Relaxed structures from a DFT study of the reaction Si-H + H2O → Si-OH + H2 of one molecule with one Si-H bond in hydrogenated amorphous silicon carbide (SiC:H) with 42% H (modelled as Si40C44H60)

They can include metastable forms, forms that only their symmetry keeps from distorting, and reference structures, such as a clean host or a free molecule. Many lattices were held, and may come from another functional. Learned potentials proposed many of the starting structures, and made any amorphous part.

A cell of the film with the gas or its products, at a minimum along the reaction's path (44 C, 62 H, 1 O and 40 Si atoms), relaxed in r2SCAN+rVV10:
147
Lattice="11.4474 0.0899 0.2457 0.0923 10.924 -0.1013 0.2457 -0.1011 11.2469" pbc="T T T"
C 1.966 2.48 0.177
Si 3.102 0.965 0.251
H 6.316 9.417 0.35
H 2.858 9.475 0.36
C 2.203 10.357 0.405
C 3.415 5.414 0.481
H 5.433 0.559 0.954
H 7.379 2.744 1.039
C 9.517 5.049 1
Si 5.186 5.88 0.962
C 8.654 8.087 0.958
Si 10.511 8.671 0.974
C 10.628 2.059 1.051
H 10.523 5.443 1.202
H 4.91 7.304 1.22
H 11.321 7.492 1.388
Si 9.585 0.553 1.524
C 4.54 0.936 1.468
H 2.926 5.404 1.469
Si 0.79 2.486 1.7
H 5.384 3.681 1.787
H 4.791 1.898 1.919
H 9.058 4.857 1.983
Si 1.262 10.356 2.011
H 7.128 10 2.142
C 10.84 10.115 2.145
H 4.333 0.233 2.285
C 5.612 4.621 2.314
H 2.008 8.032 2.263
H 7.286 1.073 2.371
H 0.741 3.822 2.352
H 6.699 4.597 2.472
H 5.495 8.131 2.605
Si 7.759 8.764 2.64
C 8.287 1.147 2.809
H 6.495 6.717 2.786
H 3.241 9.155 2.8
C 1.366 1.138 2.868
H 8.511 2.216 2.911
C 2.165 8.937 2.867
H 2.422 1.334 3.098
C 6.313 7.713 3.194
H 10.771 7.912 3.524
H 8.645 6.196 3.615
H 3.376 5.13 3.724
H 0.861 1.191 3.836
Si 10.501 9.331 3.843
H 1.934 8.701 3.903
H 4.43 2.035 3.958
H 7.902 3.551 4.04
Si 4.733 4.551 3.968
H 10.618 4.393 4.111
H 0.826 6.865 4.062
C 8.694 9.403 4.181
Si 8.309 0.439 4.562
H 10.591 1.516 4.575
H 5.211 9.877 4.574
H 3.436 10.329 4.646
C 4.585 2.813 4.713
C 8.766 6.282 4.704
Si 5.598 7.39 4.903
C 0.439 6.536 5.026
H 4.188 7.886 4.976
C 7.726 3.528 5.122
H 0.949 9.976 5.139
Si 10.465 5.454 5.158
O 2.855 10.837 5.234
C 5.608 5.586 5.261
C 9.86 1.38 5.378
H 1.932 2.357 5.388
H 1.22 5.961 5.526
Si 8.46 7.979 5.458
C 11.374 9.683 5.514
Si 7.43 5.291 5.579
Si 6.178 2.538 5.651
C 6.774 0.746 5.764
H 2.723 5.216 5.769
Si 5.929 10.007 5.883
Si 3.193 2.777 6.038
Si 9.236 3.026 6.114
C 6.704 8.235 6.145
H 3.076 10.487 6.11
H 8.239 9.979 6.264
Si 11.38 8.028 6.434
Si 10.342 0.037 6.619
C 3.102 4.565 6.559
C 10.287 4.568 6.812
Si 4.852 5.016 6.91
C 9.606 7.75 6.968
C 8.771 10.416 7.094
H 0.88 2.769 7.309
C 5.785 3.393 7.333
H 4.304 8.947 7.35
C 4.869 9.884 7.405
Si 7.575 0.93 7.474
H 2.493 4.702 7.452
C 7.649 5.681 7.46
H 1.702 6.903 7.499
H 4.174 10.695 7.601
C 8.509 2.536 7.684
C 0.985 7.702 7.724
C 3.421 1.913 7.754
Si 9.402 6.054 7.781
Si 6.622 7.274 7.845
H 2.895 0.962 7.853
H 1.588 8.597 7.93
H 4.058 7.069 8.018
Si 11.485 3.928 8.133
Si 7.34 3.956 8.148
C 4.954 6.449 8.148
H 0.438 0.653 8.244
Si 8.92 8.989 8.196
H 0.87 4.976 8.323
C 10.851 0.414 8.379
H 2.793 2.593 8.356
Si 5.115 2.205 8.625
Si 9.723 1.85 8.892
H 2.11 10.131 8.948
C 6.487 0.809 9.008
Si 5.943 9.956 8.955
C 7.318 8.608 9.115
H 4.895 6.053 9.171
H 2.718 4.25 9.477
C 9.95 6.332 9.633
Si 11.608 7.403 9.629
Si 10.233 10.095 9.642
C 10.875 3.047 9.759
H 10.442 5.375 9.877
H 3.899 0.725 10.128
H 1.124 6.468 10.15
H 5.023 9.67 10.084
H 6.644 6.378 10.211
Si 1.328 10.274 10.21
Si 7.996 1.172 10.252
C 5.068 3.107 10.291
Si 6.819 3.956 10.373
Si 0.594 1.741 10.523
C 11.451 9.038 10.537
Si 3.347 3.772 10.736
H 5.264 2.299 11.007
C 6.944 5.718 11.038
Si 7.899 9.087 10.997
C 8.979 10.681 11.021
H 3.205 6.157 11.194
C 7.99 2.768 11.255
Si 8.802 6.281 11.319
Si 9.845 3.282 11.402

A cell of the film with the gas or its products, at a minimum along the reaction's path (44 C, 62 H, 1 O and 40 Si atoms), relaxed in r2SCAN+rVV10:
147
Lattice="11.4474 0.0899 0.2457 0.0923 10.924 -0.1013 0.2457 -0.1011 11.2469" pbc="T T T"
Si 3.029 0.995 0.221
C 1.904 2.508 0.165
Si 9.565 3.375 0.174
H 2.829 9.508 0.383
C 2.154 10.376 0.418
C 3.381 5.423 0.489
H 6.319 9.316 0.462
H 5.315 0.532 1.013
C 9.503 5.033 1.02
Si 5.152 5.888 0.98
C 8.68 8.036 0.994
Si 10.515 8.654 1.01
C 10.594 2.047 1.058
H 7.351 2.772 1.079
H 10.51 5.431 1.209
H 4.87 7.305 1.268
H 11.361 7.503 1.433
C 4.426 1.003 1.451
H 2.888 5.409 1.475
Si 9.555 0.547 1.558
Si 0.748 2.501 1.697
H 5.419 3.692 1.801
H 4.715 1.976 1.851
H 9.053 4.85 2.009
H 7.398 10.005 2.039
Si 1.23 10.38 2.033
C 10.812 10.113 2.179
H 4.136 0.379 2.298
H 0.689 3.839 2.349
C 5.601 4.639 2.332
H 2.037 8.074 2.343
H 7.306 1.213 2.399
H 6.686 4.659 2.504
H 6.38 6.828 2.718
H 5.474 8.314 2.651
Si 7.81 8.74 2.655
C 1.318 1.165 2.886
C 8.296 1.177 2.862
C 2.162 9.002 2.918
H 3.226 9.264 2.856
H 6.189 10.776 2.942
H 8.607 2.22 3.005
H 2.365 1.363 3.148
C 6.274 7.803 3.196
H 5.7 10.854 3.492
H 8.573 6.219 3.647
H 10.754 7.922 3.57
H 3.348 5.114 3.722
H 0.766 1.235 3.828
Si 10.48 9.34 3.883
H 4.44 2.017 3.963
Si 4.707 4.543 3.973
H 1.923 8.779 3.958
H 7.854 3.542 4.069
H 10.548 4.418 4.121
H 0.789 6.866 4.107
C 8.673 9.403 4.227
Si 8.238 0.423 4.606
H 10.517 1.489 4.611
C 4.571 2.804 4.713
C 8.698 6.302 4.737
Si 5.557 7.389 4.898
H 4.108 7.777 4.924
H 3.833 9.533 4.926
O 4.512 10.221 4.909
C 0.383 6.538 5.064
C 7.683 3.522 5.152
Si 10.4 5.466 5.182
H 0.925 9.986 5.22
C 5.568 5.585 5.269
C 9.795 1.367 5.425
H 1.978 2.165 5.415
Si 8.383 8.004 5.5
Si 7.381 5.288 5.607
H 1.151 5.955 5.577
C 11.347 9.694 5.566
Si 6.141 2.531 5.683
H 2.665 5.162 5.737
C 6.686 0.726 5.829
Si 3.196 2.737 6.046
Si 9.183 3.018 6.149
Si 5.717 10.065 6.053
C 6.591 8.28 6.167
H 8.137 9.972 6.324
C 3.046 4.526 6.537
Si 11.322 8.026 6.475
Si 10.274 0.03 6.663
C 10.227 4.568 6.832
Si 4.796 5.005 6.915
C 9.543 7.754 7.002
C 8.705 10.4 7.136
H 0.82 2.763 7.304
C 5.738 3.394 7.355
H 2.428 4.66 7.425
Si 7.518 0.92 7.525
C 7.589 5.691 7.484
H 1.646 6.891 7.52
H 4.321 8.861 7.54
C 4.808 9.835 7.646
C 3.415 1.87 7.747
C 8.453 2.529 7.718
H 2.931 0.894 7.769
Si 9.345 6.054 7.807
C 0.936 7.693 7.753
H 4.019 10.557 7.825
Si 6.545 7.282 7.875
H 1.544 8.586 7.954
Si 11.434 3.923 8.143
H 3.979 7.026 8.087
Si 7.288 3.961 8.174
C 4.889 6.419 8.174
Si 8.862 8.981 8.249
H 0.379 0.638 8.266
H 2.73 2.5 8.342
H 0.834 4.964 8.325
C 10.789 0.404 8.416
Si 5.08 2.197 8.653
Si 9.67 1.847 8.926
H 2.061 10.119 8.96
C 6.457 0.814 9.072
Si 5.919 9.963 9.114
H 4.864 5.992 9.186
C 7.273 8.59 9.182
H 2.694 4.264 9.463
C 9.912 6.318 9.651
Si 11.564 7.394 9.656
Si 10.185 10.087 9.683
C 10.829 3.048 9.768
H 10.409 5.36 9.882
H 3.809 0.735 10.093
H 6.631 6.38 10.231
H 1.08 6.456 10.175
Si 1.284 10.271 10.221
Si 7.957 1.171 10.303
C 5.024 3.114 10.308
H 5.095 9.74 10.327
Si 6.78 3.957 10.399
Si 0.547 1.745 10.523
C 11.415 9.03 10.564
Si 3.305 3.79 10.733
H 5.212 2.31 11.029
C 6.916 5.721 11.063
Si 7.89 9.046 11.067
C 8.938 10.668 11.066
H 3.177 6.175 11.209
C 7.953 2.774 11.291
Si 8.789 6.258 11.34

A cell of the film after the reaction, with the volatile product taken out (44 C, 60 H, 1 O and 40 Si atoms), relaxed in r2SCAN+rVV10:
145
Lattice="11.4474 0.0899 0.2457 0.0923 10.924 -0.1013 0.2457 -0.1011 11.2469" pbc="T T T"
C 1.923 2.483 0.213
Si 9.557 3.391 0.194
Si 3.062 0.966 0.287
H 6.272 9.402 0.402
H 2.808 9.476 0.398
C 2.156 10.36 0.443
C 3.366 5.418 0.503
H 5.387 0.549 0.978
C 9.474 5.058 1.037
Si 5.134 5.884 0.993
C 8.619 8.093 0.994
Si 10.471 8.679 1.013
C 10.586 2.065 1.091
H 7.336 2.758 1.078
H 10.479 5.455 1.237
H 4.845 7.303 1.268
H 11.287 7.505 1.433
C 4.503 0.943 1.496
H 2.871 5.413 1.488
Si 9.539 0.561 1.566
Si 0.752 2.494 1.735
H 5.342 3.679 1.804
H 4.768 1.915 1.917
H 9.018 4.867 2.021
Si 1.22 10.368 2.049
H 7.098 10.006 2.176
C 10.8 10.124 2.186
H 4.311 0.267 2.337
C 5.569 4.617 2.335
H 7.24 1.079 2.415
H 0.703 3.829 2.391
H 1.931 8.033 2.406
H 6.656 4.596 2.488
H 5.478 8.138 2.626
Si 7.727 8.772 2.675
H 6.48 6.717 2.78
H 3.207 9.179 2.753
C 1.327 1.147 2.91
C 8.241 1.153 2.853
C 2.143 8.976 2.928
H 8.465 2.222 2.955
H 2.384 1.337 3.143
C 6.29 7.701 3.21
H 10.744 7.925 3.571
H 3.338 5.111 3.747
H 8.6 6.21 3.654
H 0.801 1.212 3.866
Si 10.466 9.342 3.883
H 4.439 2.003 3.993
Si 4.697 4.535 3.989
H 1.985 8.809 3.992
H 7.868 3.555 4.077
H 10.574 4.411 4.149
H 0.79 6.88 4.115
C 8.66 9.413 4.221
H 4.142 9.535 4.486
Si 8.257 0.44 4.605
H 10.541 1.518 4.615
O 4.866 10.174 4.553
C 4.566 2.797 4.735
C 8.717 6.297 4.743
Si 5.565 7.37 4.909
H 4.127 7.802 4.954
C 0.394 6.548 5.074
C 7.692 3.532 5.159
Si 10.416 5.469 5.199
H 0.921 9.985 5.204
C 5.566 5.573 5.284
C 9.813 1.385 5.422
H 1.977 2.158 5.442
Si 8.397 7.999 5.494
Si 7.389 5.293 5.613
H 1.17 5.974 5.583
C 11.343 9.699 5.565
Si 6.15 2.54 5.687
C 6.727 0.749 5.811
H 2.665 5.161 5.755
Si 5.799 10.065 5.929
Si 3.193 2.736 6.073
Si 9.193 3.031 6.157
C 6.621 8.269 6.153
H 8.165 9.982 6.316
Si 11.328 8.036 6.483
C 3.045 4.526 6.558
Si 10.287 0.046 6.665
C 10.237 4.579 6.852
Si 4.797 5.005 6.928
C 9.549 7.762 7.004
C 8.719 10.416 7.134
H 0.829 2.776 7.334
C 5.741 3.396 7.366
H 2.429 4.667 7.445
H 4.297 8.913 7.389
Si 7.529 0.933 7.518
C 7.593 5.696 7.49
H 1.645 6.904 7.541
C 4.804 9.88 7.477
H 4.033 10.624 7.639
C 8.462 2.543 7.725
C 3.405 1.889 7.788
Si 9.347 6.066 7.818
C 0.933 7.706 7.769
H 2.889 0.931 7.861
Si 6.552 7.29 7.862
H 3.987 7.058 8.044
H 1.541 8.599 7.972
Si 11.438 3.934 8.17
Si 7.291 3.969 8.183
C 4.888 6.442 8.163
Si 8.863 8.994 8.241
H 0.385 0.651 8.285
C 10.796 0.418 8.423
H 2.751 2.562 8.37
H 0.833 4.978 8.355
Si 5.081 2.203 8.666
Si 9.675 1.858 8.936
Si 5.883 9.968 9.008
H 2.062 10.134 8.986
C 6.447 0.815 9.053
C 7.256 8.613 9.149
H 4.842 6.045 9.187
H 2.675 4.238 9.498
C 9.898 6.339 9.668
Si 11.556 7.409 9.671
Si 10.18 10.099 9.685
C 10.833 3.054 9.796
H 10.389 5.38 9.909
H 3.844 0.729 10.158
H 6.601 6.388 10.243
H 1.069 6.47 10.193
H 4.999 9.692 10.168
Si 1.282 10.28 10.246
Si 7.95 1.18 10.296
C 5.027 3.112 10.326
Si 6.775 3.966 10.409
Si 0.551 1.746 10.56
C 11.404 9.045 10.576
Si 3.303 3.772 10.763
H 5.223 2.306 11.045
Si 7.851 9.087 11.037
C 6.895 5.731 11.073
C 8.929 10.687 11.064
H 3.161 6.161 11.211
C 7.947 2.779 11.295
Si 8.757 6.288 11.357

A cell of the film with the gas or its products, at a minimum along the reaction's path (44 C, 62 H, 1 O and 40 Si atoms), relaxed in r2SCAN+rVV10:
147
Lattice="11.5108 0.0147 0.3365 0.017 11.3964 0.351 0.337 0.3487 11.2962" pbc="T T T"
C 2.891 0.807 0.31
H 0.684 6.493 0.302
H 7.425 1.255 0.402
Si 1.124 1.482 0.469
H 10.217 3.834 0.477
C 4.168 3.764 0.609
H 8.917 6.214 0.637
H 6.633 8.089 0.555
H 3.231 4.324 0.702
C 11.16 0.343 1.036
C 8.037 0.507 0.954
Si 10.354 8.09 0.998
H 5.366 10.158 1.128
Si 9.615 1.496 1.267
H 6.915 5.301 1.52
C 9.438 6.58 1.533
H 4.568 3.588 1.612
Si 1.696 8.936 1.731
H 10.191 5.812 1.772
C 1.061 2.544 2.023
H 1.798 3.359 2.056
H 0.076 3.007 2.156
H 1.921 5.729 2.238
C 5.27 10.52 2.158
Si 6.757 0.142 2.318
H 4.723 6.704 2.304
Si 3.594 11.449 2.278
H 6.654 8.368 2.426
H 7.874 4.242 2.538
C 11.246 8.922 2.468
H 6.234 1.538 2.55
C 7.23 5.133 2.56
H 9.649 2.003 2.67
Si 2.331 7.07 2.737
H 8.233 8.969 2.763
C 2.78 9.891 2.95
Si 11.043 10.702 2.897
Si 8.312 6.624 2.983
H 3.785 2.286 3.129
H 6.342 4.89 3.137
C 4.2 7.216 3.128
C 7.459 8.284 3.163
Si 4.444 9.13 3.234
C 3.369 1.286 3.304
H 9.664 10.883 3.393
Si 1.517 1.492 3.571
H 11.428 4.986 3.853
C 0.662 11.192 4.048
H 3.843 0.885 4.208
C 1.254 7.752 4.218
Si 10.894 8.112 4.242
H 6.016 2.211 4.311
H 4.138 4.82 4.323
H 1.911 5.1 4.33
C 7.337 10.985 4.382
C 9.411 6.666 4.497
Si 1.827 9.715 4.52
H 8.378 11.279 4.519
H 6.742 0.206 4.732
H 0.658 3.447 4.667
Si 4.54 6.208 4.717
H 8.565 3.718 4.814
Si 6.941 9.19 4.753
Si 10.483 5.262 4.978
C 5.093 9.275 4.974
H 9.81 0.456 5.107
C 1.261 2.634 5.085
H 10.039 2.782 5.055
H 6.446 4.794 5.069
O 6.211 2.596 5.181
H 2.255 3.088 5.224
Si 1.622 6.234 5.232
C 9.519 3.697 5.356
C 6.288 5.818 5.424
H 4.808 8.313 5.433
H 4.551 0.363 5.841
H 5.745 2.034 5.818
Si 8.002 6.594 5.847
C 10.614 9.187 5.806
Si 11.033 11.063 5.793
C 3.222 6.632 6.098
C 7.592 8.336 6.316
C 11.514 5.95 6.442
C 2.547 9.841 6.422
Si 4.427 10.282 6.387
H 5.972 5.638 6.466
H 8.297 11.515 6.557
Si 0.622 2.159 6.803
H 3.452 5.895 6.884
Si 9.097 9.176 6.931
Si 11.422 7.812 7.024
Si 2.353 8.067 7.041
C 11.575 0.372 7.091
Si 9.202 3.793 7.184
C 8.459 5.548 7.424
C 8.505 10.93 7.456
H 5.399 7.188 7.574
H 8.171 2.833 7.672
Si 0.294 4.943 7.651
H 1.75 4.641 7.773
H 7.45 5.25 7.766
Si 6.409 8.251 7.772
H 3.826 0.435 7.948
C 5.528 9.889 7.898
Si 1.562 10.808 7.883
H 6.411 1.079 7.962
C 10.841 3.366 8.041
C 10.031 8.103 8.263
Si 10.01 11.424 8.447
C 2.881 0.34 8.5
H 4.509 3.099 8.453
Si 6.919 11.069 8.453
Si 2.213 2.097 8.602
Si 8.902 6.74 8.808
H 4.892 9.861 8.793
C 2.752 7.815 8.85
H 2.595 6.741 9.034
H 3.819 7.997 9.029
C 3.675 3.139 9.168
H 11.519 5.799 9.174
H 3.386 4.193 9.273
C 7.353 7.675 9.321
C 0.681 10.081 9.437
Si 10.446 9.456 9.474
C 9.97 0.91 9.705
Si 10.72 2.633 9.799
H 6.666 6.957 9.8
C 0.955 2.057 9.951
H 9.38 5.977 9.995
Si 1.722 8.722 10.126
C 7.278 10.688 10.23
Si 11.617 0.33 10.449
H 11.518 7.011 10.517
H 4.832 11.01 10.476
Si 3.388 11.213 10.626
H 5.669 1.97 10.706
Si 7.736 8.926 10.672
H 6.425 11.061 10.797
Si 4.303 2.558 10.877
C 0.535 7.582 10.947
C 9.531 9.426 11.138
Si 8.831 11.251 11.079
H 8.936 3.687 11.248
C 2.8 9.581 11.338
C 9.975 3.345 11.364
H 5.218 4.758 11.375
H 3.731 9.006 11.505

A cell of the film with the gas or its products, at a minimum along the reaction's path (44 C, 62 H, 1 O and 40 Si atoms), relaxed in r2SCAN+rVV10:
147
Lattice="11.5108 0.0147 0.3365 0.017 11.3964 0.351 0.337 0.3487 11.2962" pbc="T T T"
C 2.851 0.784 0.234
H 0.688 6.461 0.224
H 7.409 1.218 0.299
Si 1.087 1.454 0.394
H 2.905 4.312 0.433
C 3.885 3.825 0.498
H 8.936 6.172 0.548
H 6.641 8.006 0.485
C 8.013 0.473 0.867
Si 10.355 8.055 0.915
C 11.129 0.31 0.956
H 5.343 10.139 1.048
Si 9.586 1.462 1.184
H 6.908 5.376 1.354
C 9.438 6.549 1.449
H 4.151 3.727 1.555
Si 1.689 8.91 1.648
H 10.185 5.785 1.716
C 1.016 2.508 1.954
H 1.737 3.336 1.991
C 5.246 10.502 2.078
Si 6.719 0.152 2.233
H 1.911 5.702 2.159
H 4.711 6.684 2.22
Si 3.568 11.427 2.2
H 6.713 8.462 2.321
H 6.203 1.544 2.437
H 11.534 2.967 2.43
H 7.755 4.265 2.413
C 7.159 5.189 2.408
C 11.238 8.892 2.385
H 9.615 1.963 2.59
Si 2.321 7.042 2.654
H 8.3 8.987 2.738
Si 11.021 10.669 2.817
H 6.227 4.989 2.929
Si 8.29 6.632 2.879
C 2.762 9.863 2.873
H 3.768 2.254 3.045
C 4.19 7.19 3.049
C 7.486 8.318 3.082
C 3.344 1.259 3.228
Si 4.429 9.108 3.155
H 9.64 10.836 3.321
Si 1.493 1.459 3.495
H 11.408 4.95 3.759
C 0.64 11.158 3.968
H 3.831 0.864 4.127
C 1.241 7.718 4.136
H 4.124 4.787 4.242
H 1.897 5.063 4.246
Si 10.883 8.079 4.155
C 7.292 11.014 4.311
C 9.391 6.637 4.397
Si 1.81 9.683 4.441
H 8.328 11.328 4.448
H 6.667 0.236 4.638
H 0.623 3.41 4.589
Si 4.527 6.177 4.636
H 8.553 3.706 4.708
Si 6.931 9.203 4.673
H 6.487 4.783 4.845
Si 10.466 5.234 4.882
C 5.083 9.249 4.892
H 9.785 0.411 5.037
C 1.229 2.6 5.007
H 10.016 2.753 4.978
H 2.22 3.058 5.148
Si 1.609 6.199 5.147
C 9.494 3.669 5.274
C 6.292 5.755 5.313
H 4.819 8.281 5.348
Si 7.994 6.578 5.75
C 10.6 9.148 5.725
Si 11.014 11.024 5.713
H 4.544 0.328 5.777
C 3.211 6.595 6.016
C 7.575 8.313 6.224
H 5.991 5.468 6.334
C 2.528 9.804 6.341
Si 4.408 10.251 6.308
C 11.498 5.914 6.351
H 8.256 11.44 6.478
Si 0.594 2.122 6.724
H 3.439 5.857 6.801
Si 11.413 7.775 6.94
Si 9.086 9.134 6.855
C 11.554 0.332 7.01
Si 2.341 8.03 6.959
Si 9.18 3.809 7.097
C 8.471 5.555 7.319
C 8.478 10.885 7.395
H 5.419 7.099 7.475
H 7.909 1.966 7.647
Si 0.276 4.9 7.559
O 7.91 2.93 7.681
H 1.729 4.576 7.666
H 7.468 5.238 7.661
Si 6.397 8.191 7.684
C 5.494 9.815 7.823
Si 1.546 10.771 7.803
H 3.801 0.411 7.865
H 6.357 0.978 7.918
C 10.802 3.332 7.951
C 10.031 8.07 8.185
C 2.858 0.306 8.418
H 4.517 2.944 8.362
Si 6.881 10.976 8.396
Si 10 11.375 8.373
Si 2.188 2.063 8.52
Si 8.901 6.71 8.723
H 4.855 9.782 8.717
C 2.741 7.776 8.768
H 3.81 7.946 8.942
H 2.573 6.705 8.957
C 3.679 3.076 9.06
H 3.454 4.15 9.102
H 11.526 5.761 9.084
C 7.348 7.633 9.237
Si 10.439 9.415 9.4
C 0.67 10.048 9.361
C 9.943 0.87 9.624
Si 10.685 2.602 9.717
H 6.993 4.049 9.66
H 6.667 6.904 9.708
C 0.926 2.031 9.87
H 9.383 5.934 9.899
Si 1.721 8.692 10.046
H 6.907 4.522 10.232
C 7.257 10.621 10.169
H 11.525 6.976 10.437
H 4.819 11.032 10.394
Si 3.369 11.199 10.546
Si 7.731 8.866 10.604
H 6.404 10.995 10.735
Si 11.613 11.696 10.721
H 5.632 2.047 10.769
Si 4.233 2.57 10.819
C 0.539 7.548 10.868
Si 8.812 11.204 11.006
C 9.524 9.383 11.06
H 8.928 3.674 11.184
C 9.959 3.314 11.289
H 4.947 4.852 11.329
C 2.8 9.557 11.256
H 3.733 8.985 11.425
H 10.561 4.137 11.696

A cell of the film after the reaction, with the volatile product taken out (44 C, 60 H, 1 O and 40 Si atoms), relaxed in r2SCAN+rVV10:
145
Lattice="11.5108 0.0147 0.3365 0.017 11.3964 0.351 0.337 0.3487 11.2962" pbc="T T T"
C 2.858 0.781 0.226
H 0.67 6.466 0.221
H 7.403 1.221 0.303
Si 1.093 1.457 0.383
C 4.148 3.729 0.523
H 6.629 8.018 0.486
H 3.221 4.31 0.584
H 8.923 6.178 0.552
C 8.009 0.476 0.868
Si 10.342 8.061 0.915
C 11.128 0.318 0.952
H 5.339 10.137 1.047
Si 9.582 1.469 1.18
H 6.931 5.339 1.363
H 4.513 3.548 1.538
C 9.428 6.554 1.451
Si 1.678 8.911 1.647
H 10.176 5.791 1.714
C 1.033 2.518 1.937
H 1.773 3.33 1.967
C 5.241 10.501 2.077
Si 6.714 0.151 2.232
H 1.908 5.701 2.155
H 4.705 6.685 2.222
Si 3.564 11.426 2.196
H 6.694 8.448 2.325
H 6.195 1.542 2.436
H 11.56 2.999 2.407
C 7.164 5.178 2.425
C 11.228 8.897 2.384
H 7.758 4.254 2.462
H 9.618 1.977 2.584
Si 2.313 7.043 2.653
H 8.28 8.985 2.729
Si 11.015 10.676 2.814
H 6.223 4.99 2.935
Si 8.283 6.632 2.884
C 2.755 9.864 2.869
H 3.764 2.254 3.044
C 4.181 7.191 3.049
C 7.471 8.313 3.083
C 3.339 1.259 3.224
Si 4.422 9.109 3.153
H 9.634 10.846 3.316
Si 1.49 1.466 3.487
H 11.39 4.944 3.764
C 0.633 11.165 3.964
H 3.825 0.862 4.124
C 1.231 7.721 4.133
H 4.114 4.79 4.242
H 1.884 5.067 4.244
Si 10.874 8.083 4.154
C 7.287 11.013 4.31
C 9.384 6.641 4.402
Si 1.802 9.688 4.438
H 8.323 11.325 4.447
H 6.662 0.236 4.637
H 0.602 3.409 4.58
Si 4.517 6.18 4.636
H 8.531 3.715 4.722
Si 6.922 9.203 4.673
H 6.475 4.785 4.854
Si 10.452 5.234 4.889
C 5.073 9.251 4.891
H 9.778 0.418 5.034
C 1.218 2.607 4.999
H 9.991 2.755 4.987
H 2.204 3.075 5.135
Si 1.598 6.202 5.146
C 9.474 3.672 5.286
C 6.282 5.76 5.316
H 4.808 8.284 5.348
C 10.592 9.154 5.723
Si 11.007 11.031 5.71
H 4.536 0.332 5.772
Si 7.985 6.582 5.753
C 3.2 6.599 6.014
C 7.566 8.318 6.225
H 5.981 5.478 6.339
C 2.52 9.809 6.338
Si 4.401 10.256 6.305
C 11.489 5.918 6.353
H 8.25 11.449 6.477
Si 0.589 2.129 6.719
H 3.428 5.862 6.802
Si 11.403 7.781 6.939
Si 9.078 9.14 6.853
C 11.548 0.339 7.008
Si 2.331 8.036 6.955
Si 9.167 3.815 7.111
C 8.46 5.562 7.324
C 8.471 10.89 7.391
H 5.407 7.107 7.475
Si 0.267 4.906 7.561
H 7.899 1.988 7.724
O 7.903 2.953 7.725
H 1.721 4.588 7.672
H 7.459 5.242 7.669
Si 6.387 8.197 7.685
C 5.486 9.822 7.82
Si 1.538 10.777 7.8
H 3.798 0.415 7.863
H 6.352 0.987 7.912
C 10.797 3.336 7.95
C 10.022 8.076 8.185
C 2.853 0.313 8.415
H 4.489 3.036 8.363
Si 6.874 10.985 8.392
Si 9.993 11.381 8.37
Si 2.183 2.071 8.518
Si 8.892 6.719 8.725
H 4.848 9.789 8.714
C 2.726 7.778 8.764
H 2.55 6.707 8.945
H 3.795 7.941 8.944
C 3.656 3.101 9.077
H 11.51 5.766 9.086
H 3.389 4.162 9.171
C 7.336 7.638 9.239
Si 10.43 9.422 9.398
C 0.661 10.053 9.357
C 9.936 0.875 9.621
Si 10.679 2.605 9.713
H 6.659 6.906 9.712
C 0.919 2.031 9.864
H 9.368 5.941 9.902
Si 1.706 8.693 10.043
C 7.249 10.63 10.165
H 11.505 6.98 10.436
H 4.808 10.997 10.388
Si 3.362 11.189 10.541
H 5.64 1.928 10.629
Si 7.719 8.874 10.603
H 6.397 11.008 10.73
Si 11.606 11.7 10.718
Si 4.278 2.525 10.79
C 0.521 7.553 10.864
Si 8.804 11.21 11.003
C 9.513 9.389 11.058
H 8.899 3.656 11.157
C 9.937 3.317 11.277
H 5.23 4.703 11.309
C 2.784 9.553 11.254
H 3.717 8.979 11.421
H 10.518 4.155 11.683
